Relaxed structures from a DFT study of these cases:
- dicarbonyl(methylcyclopentadienyl)(nitrosyl)molybdenum adsorbed on Si(100)-(2×1), with one H on each dimer atom
- the reaction Mo(MeCp)(CO)2(NO) → Mo(MeCp)(CO)(NO)* + CO (Mo(MeCp)(CO)2(NO) = dicarbonyl(methylcyclopentadienyl)(nitrosyl)molybdenum) on Si(100)-(2×1), with one H on each dimer atom
- the reaction Si-H* + Mo(MeCp)(CO)2(NO) → Si-Mo(CO)2(NO)* + MeCpH (Mo(MeCp)(CO)2(NO) = dicarbonyl(methylcyclopentadienyl)(nitrosyl)molybdenum) on Si(100)-(2×1), with one H on each dimer atom
- the reaction Mo(MeCp)(CO)2(NO) → MoC8H7NO3* (in which the surface's Si-Si bond parts; Mo(MeCp)(CO)2(NO) = dicarbonyl(methylcyclopentadienyl)(nitrosyl)molybdenum) on Si(100)-(2×1), with one H on each dimer atom
- the reaction Mo(MeCp)(CO)2(NO) → Mo(CO)2(NO)* + MeCp* (opening one of the surface's Si-Si bonds; Mo(MeCp)(CO)2(NO) = dicarbonyl(methylcyclopentadienyl)(nitrosyl)molybdenum) on Si(100)-(2×1), with one H on each dimer atom

They can include metastable forms and reference structures, such as a clean host or a free molecule. Learned potentials proposed many of the starting structures, and made any amorphous part.

A slab (C8H31MoNO3Si56), relaxed in r2SCAN+rVV10 with the first 32 atoms held:
100
Lattice="10.8715 0 0 0 10.8715 0 0 0 32.5" pbc="T T F"
H 0.806 0.806 6.005
H 6.239 0.804 6
H 1.912 1.912 6.005
H 7.35 1.914 6
H 3.524 3.524 6.005
H 8.957 3.522 6
H 4.63 4.63 6.005
H 10.068 4.632 6
H 0.804 6.239 6
H 6.242 6.242 6.005
H 7.348 7.348 6.005
H 1.914 7.35 6
H 3.522 8.957 6
H 8.959 8.959 6.005
H 4.632 10.068 6
H 10.066 10.066 6.005
Si 0 0 6.928
Si 5.436 0 6.928
Si 2.718 2.718 6.928
Si 8.154 2.718 6.928
Si 0 5.436 6.928
Si 5.436 5.436 6.928
Si 2.718 8.154 6.928
Si 8.154 8.154 6.928
Si 4.077 1.359 8.287
Si 9.513 1.359 8.287
Si 1.359 4.077 8.287
Si 6.795 4.077 8.287
Si 4.077 6.795 8.287
Si 9.513 6.795 8.287
Si 1.359 9.513 8.287
Si 6.795 9.513 8.287
Si 8.131 0.026 9.643
Si 5.462 2.695 9.644
Si 10.852 2.739 9.643
Si 8.169 5.415 9.645
Si 2.696 5.462 9.644
Si 0.023 8.133 9.644
Si 5.416 8.166 9.645
Si 2.738 10.853 9.643
Si 1.362 1.364 10.927
Si 4.08 4.08 10.915
Si 6.786 6.783 10.939
Si 9.516 9.519 10.916
Si 6.797 1.361 11.087
Si 9.508 4.075 11.072
Si 1.36 6.797 11.084
Si 4.077 9.509 11.067
Si 0.002 0.004 12.24
Si 2.729 2.731 12.236
Si 8.154 8.159 12.228
Si 5.426 5.412 12.267
Si 8.166 2.717 12.487
Si 10.86 5.435 12.468
Si 2.715 8.17 12.477
Si 5.433 10.859 12.467
Si 9.602 1.289 13.739
Si 3.992 1.412 13.698
Si 1.412 3.993 13.705
Si 4.162 6.75 13.723
Si 9.437 6.879 13.714
Si 6.879 9.445 13.721
Si 1.288 9.602 13.736
Si 6.745 4.152 13.751
Si 5.96 7.662 14.95
Si 10.366 8.663 14.94
Si 8.664 10.37 14.948
Si 2.217 0.515 14.966
Si 0.515 2.217 14.971
Si 5.209 2.908 15.03
Si 2.944 5.205 15.005
Si 7.664 5.962 14.957
N 4.049 4.041 15.846
H 5.889 2.111 16.078
H 2.183 5.886 16.08
H 2.613 0.115 16.346
H 8.077 5.629 16.347
H 5.586 8.054 16.342
H 10.741 8.272 16.333
H 8.279 10.739 16.342
H 0.114 2.608 16.351
O 3.173 3.26 16.66
H 3.464 7.224 17.517
O 7.452 3.689 17.991
C 6.317 3.937 17.95
Mo 4.402 4.254 18.026
C 3.578 6.523 18.329
H 1.585 5.538 18.438
C 4.704 2.497 18.79
C 2.59 5.645 18.82
H 5.697 6.842 18.946
C 4.767 6.309 19.075
O 4.913 1.477 19.297
C 3.144 4.876 19.887
C 4.498 5.31 20.053
H 1.63 3.393 20.211
C 2.402 3.925 20.766
H 5.18 4.96 20.812
H 3.072 3.189 21.209
H 1.914 4.469 21.58
